Relaxed crystal structures

Lu3Sc2Al3O12 (Ia-3d), relaxed in r2SCAN:
{"group": "Ia-3d", "cell": {"a": 12.218}, "sites": [["Lu", "24c", 0.125, 0, 0.25], ["Sc", "16a", 0, 0, 0], ["Al", "24d", 0.375, 0, 0.25], ["O", "96h", 0.0306, 0.0586, 0.6574]]}

Mg3Sc2Si3O12 (Ia-3d), relaxed in r2SCAN:
{"group": "Ia-3d", "cell": {"a": 11.85}, "sites": [["Mg", "24c", 0.125, 0, 0.25], ["Sc", "16a", 0, 0, 0], ["Si", "24d", 0.375, 0, 0.25], ["O", "96h", 0.0355, 0.0566, 0.661]]}

Be3Sc2Th3O12 (Ia-3d), relaxed in r2SCAN:
{"group": "Ia-3d", "cell": {"a": 12.317}, "sites": [["Th", "24c", 0.125, 0, 0.25], ["Sc", "16a", 0, 0, 0], ["Be", "24d", 0.375, 0, 0.25], ["O", "96h", 0.035, 0.0539, 0.6582]]}

Be3Sc2Hf3O12 (Ia-3d), relaxed in r2SCAN:
{"group": "Ia-3d", "cell": {"a": 11.624}, "sites": [["Hf", "24c", 0.125, 0, 0.25], ["Sc", "16a", 0, 0, 0], ["Be", "24d", 0.375, 0, 0.25], ["O", "96h", 0.0311, 0.0622, 0.6618]]}

Y3Sc2Al3O12 (Ia-3d), relaxed in r2SCAN:
{"group": "Ia-3d", "cell": {"a": 12.333}, "sites": [["Y", "24c", 0.125, 0, 0.25], ["Sc", "16a", 0, 0, 0], ["Al", "24d", 0.375, 0, 0.25], ["O", "96h", 0.0315, 0.0568, 0.6568]]}

Sc3Al2B3O12 (Ia-3d), relaxed in r2SCAN:
{"group": "Ia-3d", "cell": {"a": 11.041}, "sites": [["Sc", "24c", 0.125, 0, 0.25], ["Al", "16a", 0, 0, 0], ["B", "24d", 0.375, 0, 0.25], ["O", "96h", 0.0382, 0.0505, 0.6577]]}
